Relaxed structures: P63mc ZnS(10-10) on I4/mcm RbN3(100)

2 cells of ZnS(10-10) on 2 of RbN3(100), with [1-210] along [001]; the film is strained by +0.7% and −3.1% in the plane and +1.2% along its normal. The learned potential PET-MAD placed the film on the substrate, for up to three pairs of terminations. DFT then relaxed up to 6 Å on each side of the interface, with the rest of the substrate held and the rest of the film rigid, and the same atoms of each slab alone.

The interface (72 N, 24 Rb, 48 S and 48 Zn atoms), relaxed in r2SCAN+rVV10:
192
Lattice="0 7.3573 0 -12.51 0 0 0 0 51.84" pbc="T T F"
N -7.213 3.659 6.787
N -0.958 3.659 6.787
N -11.556 7.335 6.774
N -5.301 7.335 6.774
Rb -9.388 1.826 7.508
Rb -3.133 1.826 7.508
N -6.291 3.665 7.502
N -0.036 3.665 7.502
Rb -9.375 5.509 7.511
Rb -3.12 5.509 7.511
N -12.468 7.346 7.502
N -6.213 7.346 7.502
N -7.137 0.001 8.243
N -0.882 0.001 8.243
N -11.615 3.672 8.234
N -5.36 3.672 8.234
N -8.568 3.668 9.794
N -2.313 3.668 9.794
N -10.198 7.345 9.795
N -3.943 7.345 9.795
Rb -6.255 1.836 10.588
Rb 0 1.836 10.588
N -9.394 3.674 10.631
N -3.139 3.674 10.631
Rb -6.257 5.514 10.585
Rb -0.002 5.514 10.585
N -9.371 7.35 10.631
N -3.116 7.35 10.631
N -8.546 0 11.467
N -2.291 0 11.467
N -10.219 3.679 11.467
N -3.964 3.679 11.467
N -11.674 0 12.922
N -5.419 0 12.922
N -7.091 3.679 12.922
N -0.836 3.679 12.922
N -6.255 0 13.758
N 0 0 13.758
Rb -9.383 1.839 13.758
Rb -3.127 1.839 13.758
N -6.255 3.679 13.758
N 0 3.679 13.758
Rb -9.383 5.518 13.758
Rb -3.127 5.518 13.758
N -7.091 0 14.595
N -0.836 0 14.595
N -11.674 3.679 14.595
N -5.419 3.679 14.595
N -10.219 0 16.049
N -3.964 0 16.049
N -8.546 3.679 16.049
N -2.291 3.679 16.049
N -9.383 0 16.886
N -3.127 0 16.886
Rb -6.255 1.839 16.886
Rb 0 1.839 16.886
N -9.383 3.679 16.886
N -3.127 3.679 16.886
Rb -6.255 5.518 16.886
Rb 0 5.518 16.886
N -8.546 0 17.722
N -2.291 0 17.722
N -10.219 3.679 17.722
N -3.964 3.679 17.722
N -5.419 0.009 19.187
N -7.075 3.669 19.205
N -0.86 3.682 19.176
N -11.678 7.355 19.196
N 0.001 0.009 20.028
Rb -3.181 1.839 20.014
N -0.04 3.669 20.019
Rb -3.189 5.537 19.989
N -6.214 0.003 20.06
Rb -9.33 1.844 20.084
N -6.279 3.657 20.076
Rb -9.326 5.494 20.077
N -0.832 0.02 20.863
N -5.483 3.645 20.941
N -11.732 3.656 20.867
N -7.005 7.353 20.929
N -2.532 3.734 22.183
N -10.214 7.33 22.255
N -3.756 0.012 22.456
N -8.51 3.676 22.501
N -9.309 7.278 23.031
Rb -12.315 5.568 23.108
N -2.902 -0.001 23.243
Rb -12.254 1.769 23.159
N -9.422 3.7 23.259
N -2.149 3.678 23.278
Rb -6.339 1.807 23.434
Rb -6.22 5.459 23.37
N -8.431 7.226 23.788
N -10.326 3.722 24.001
N -2.029 7.343 24.051
N -1.663 3.625 24.358
S -4.832 3.628 25.853
S -4.87 7.308 25.883
Zn -2.647 7.316 26.044
Zn -2.624 3.632 26.144
S -7.929 1.804 26.924
S -7.93 5.457 26.928
Zn -5.645 5.46 27.047
Zn -5.642 1.797 27.051
S -1.661 1.767 27.118
S -1.661 5.5 27.11
Zn -12.013 1.792 27.67
Zn -12.011 5.459 27.661
Zn -8.429 3.631 28.142
Zn -8.417 7.308 28.112
S -10.915 3.626 28.283
S -10.909 7.304 28.26
S -4.776 1.792 29.259
Zn -2.494 1.784 29.34
S -4.775 5.468 29.256
Zn -2.494 5.484 29.335
S -7.861 3.641 30.419
Zn -5.546 3.631 30.424
S -1.597 3.634 30.416
S -7.867 7.32 30.405
Zn -5.552 7.308 30.421
S -1.586 7.311 30.43
Zn -11.782 3.621 30.479
Zn -11.769 7.299 30.469
S -10.966 1.781 31.578
Zn -8.64 1.805 31.563
S -10.966 5.459 31.578
Zn -8.64 5.484 31.563
S -4.71 3.62 32.598
Zn -2.385 3.641 32.616
S -4.71 7.299 32.598
Zn -2.385 7.32 32.616
S -7.836 1.805 33.745
Zn -5.511 1.779 33.744
S -7.836 5.484 33.745
Zn -5.511 5.458 33.744
Zn -11.766 1.778 33.757
S -1.58 1.802 33.76
Zn -11.766 5.457 33.757
S -1.58 5.481 33.76
S -10.966 3.62 34.904
Zn -8.64 3.644 34.889
S -10.966 7.299 34.904
Zn -8.64 7.323 34.889
S -4.71 1.781 35.924
Zn -2.385 1.802 35.942
S -4.71 5.46 35.924
Zn -2.385 5.48 35.942
Zn -11.766 3.618 37.083
S -7.836 3.644 37.071
Zn -5.511 3.618 37.07
S -1.58 3.642 37.086
Zn -11.766 7.296 37.083
S -7.836 7.323 37.071
Zn -5.511 7.297 37.07
S -1.58 7.32 37.086
S -10.966 1.781 38.23
Zn -8.64 1.805 38.215
S -10.966 5.459 38.23
Zn -8.64 5.484 38.215
S -4.71 3.62 39.25
S -4.71 7.299 39.25
Zn -2.385 3.641 39.268
Zn -2.385 7.32 39.268
Zn -5.533 1.782 40.34
Zn -5.533 5.46 40.34
Zn -11.777 1.788 40.419
S -7.855 1.792 40.414
S -1.593 1.799 40.396
Zn -11.777 5.467 40.419
S -7.855 5.471 40.414
S -1.593 5.478 40.396
Zn -8.774 3.632 41.471
Zn -8.774 7.311 41.471
S -11.053 3.628 41.63
S -11.053 7.307 41.63
S -4.664 1.788 42.531
S -4.664 5.467 42.531
Zn -2.145 1.789 42.66
Zn -2.145 5.467 42.66
Zn -5.737 3.627 43.146
Zn -5.737 7.306 43.146
S -7.897 3.631 43.742
S -7.897 7.31 43.742
Zn -11.965 3.624 43.942
S -1.728 3.628 43.862
Zn -11.965 7.303 43.942
S -1.728 7.306 43.862
Zn -9.107 1.793 44.335
Zn -9.107 5.471 44.335
S -11.131 1.785 45.059
S -11.131 5.464 45.059

The strained slab of P63mc ZnS(10-10) alone (48 S and 48 Zn atoms), relaxed in r2SCAN+rVV10:
96
Lattice="0 7.3573 0 -12.51 0 0 0 0 33.6" pbc="T T F"
S -4.88 3.627 7.138
S -4.88 7.306 7.138
Zn -2.861 3.63 7.884
Zn -2.861 7.309 7.884
S -7.988 1.792 8.339
Zn -5.717 1.788 8.253
S -7.988 5.471 8.339
Zn -5.717 5.467 8.252
S -1.652 1.79 8.475
S -1.652 5.469 8.475
Zn -11.998 1.787 9.052
Zn -11.998 5.465 9.052
Zn -8.399 3.631 9.549
Zn -8.399 7.31 9.549
S -10.922 3.626 9.67
S -10.922 7.305 9.67
S -4.797 1.79 10.578
S -4.797 5.469 10.578
Zn -2.527 1.793 10.754
Zn -2.527 5.472 10.754
S -7.852 3.642 11.822
Zn -5.529 3.63 11.781
S -1.598 3.632 11.805
S -7.852 7.321 11.822
Zn -5.529 7.308 11.781
S -1.598 7.311 11.805
Zn -11.778 3.621 11.86
Zn -11.778 7.3 11.86
Zn -8.643 1.806 12.947
Zn -8.643 5.485 12.947
S -10.969 1.782 12.962
S -10.969 5.46 12.962
S -4.713 3.621 13.982
Zn -2.388 3.642 14
S -4.713 7.3 13.982
Zn -2.388 7.321 14
Zn -11.77 1.779 15.141
S -7.839 1.806 15.129
Zn -5.514 1.78 15.128
S -1.584 1.803 15.144
Zn -11.77 5.458 15.141
S -7.839 5.485 15.129
Zn -5.514 5.459 15.128
S -1.584 5.482 15.144
S -10.969 3.621 16.288
Zn -8.643 3.645 16.273
S -10.969 7.3 16.288
Zn -8.643 7.324 16.273
S -4.713 1.782 17.308
Zn -2.388 1.803 17.326
S -4.713 5.461 17.308
Zn -2.388 5.482 17.326
Zn -11.77 3.619 18.467
S -7.839 3.645 18.455
Zn -5.514 3.619 18.454
S -1.584 3.643 18.47
Zn -11.77 7.297 18.467
S -7.839 7.324 18.455
Zn -5.514 7.298 18.454
S -1.584 7.321 18.47
S -10.969 1.782 19.614
Zn -8.643 1.806 19.599
S -10.969 5.46 19.614
Zn -8.643 5.485 19.599
S -4.713 3.621 20.634
S -4.713 7.3 20.634
Zn -2.388 3.642 20.652
Zn -2.388 7.321 20.652
Zn -5.536 1.783 21.724
Zn -5.536 5.462 21.724
Zn -11.781 1.79 21.803
S -7.859 1.794 21.798
S -1.596 1.8 21.78
Zn -11.781 5.468 21.803
S -7.859 5.472 21.798
S -1.596 5.479 21.78
Zn -8.777 3.633 22.855
Zn -8.777 7.312 22.855
S -11.057 3.629 23.014
S -11.057 7.308 23.014
S -4.668 1.79 23.915
S -4.668 5.468 23.915
Zn -2.149 1.79 24.044
Zn -2.149 5.468 24.044
Zn -5.74 3.629 24.53
Zn -5.74 7.307 24.53
S -7.9 3.632 25.126
S -7.9 7.311 25.126
S -1.732 3.629 25.246
S -1.732 7.308 25.246
Zn -11.968 3.625 25.326
Zn -11.968 7.304 25.326
Zn -9.111 1.794 25.719
Zn -9.111 5.472 25.719
S -11.135 1.786 26.443
S -11.135 5.465 26.443
